Relaxed structures: F-43m GaP(110) on P42/mnm SnO2(110)

3 cells of GaP(110) on 3 of SnO2(110), with [1-1-2] along [1-10]; the film is strained by +2.1% and +1.0% in the plane and −0.6% along its normal. The learned potential PET-MAD placed the film on the substrate, for up to three pairs of terminations. DFT then relaxed up to 6 Å on each side of the interface, with the rest of the substrate held and the rest of the film rigid, and the same atoms of each slab alone.

The strained slab of F-43m GaP(110) alone (30 Ga and 30 P atoms), relaxed in r2SCAN+rVV10:
60
Lattice="0 6.7203 0 -9.6145 0 0 0 0 30.72" pbc="T T F"
P -6.103 1.546 6.594
P -9.308 3.787 6.593
P -2.898 6.028 6.593
Ga -3.853 1.35 7.181
Ga -7.057 3.588 7.18
Ga -0.648 5.828 7.179
Ga -6.834 0.531 8.616
Ga -0.423 2.772 8.615
Ga -3.627 5.014 8.615
P -9.221 0.545 8.687
P -2.81 2.787 8.688
P -6.015 5.026 8.688
P -6.031 1.647 10.576
Ga -3.636 1.645 10.609
P -9.235 3.887 10.576
Ga -6.841 3.885 10.609
P -2.825 6.127 10.575
Ga -0.431 6.125 10.609
P -9.223 0.545 12.495
Ga -6.835 0.537 12.495
P -2.813 2.785 12.495
Ga -0.425 2.777 12.495
P -6.018 5.025 12.495
Ga -3.63 5.017 12.495
P -6.018 1.665 14.405
Ga -3.63 1.657 14.405
P -9.223 3.905 14.405
Ga -6.835 3.897 14.405
P -2.813 6.145 14.405
Ga -0.425 6.137 14.405
P -9.223 0.545 16.315
Ga -6.835 0.537 16.315
P -2.813 2.785 16.315
Ga -0.425 2.777 16.315
P -6.018 5.025 16.315
Ga -3.63 5.017 16.315
P -6.018 1.665 18.225
Ga -3.63 1.657 18.225
P -9.223 3.905 18.225
Ga -6.835 3.897 18.225
P -2.813 6.145 18.225
Ga -0.425 6.137 18.225
P -9.236 0.526 20.145
Ga -6.842 0.525 20.113
P -2.826 2.766 20.145
Ga -0.432 2.765 20.113
P -6.031 5.006 20.145
Ga -3.637 5.005 20.113
P -6.016 1.666 22.034
P -9.221 3.906 22.034
P -2.811 6.146 22.034
Ga -3.629 1.652 22.106
Ga -6.834 3.892 22.106
Ga -0.424 6.132 22.106
Ga -7.059 0.228 23.541
Ga -0.649 2.468 23.541
Ga -3.854 4.708 23.541
P -9.31 0.425 24.127
P -2.9 2.666 24.127
P -6.105 4.906 24.127
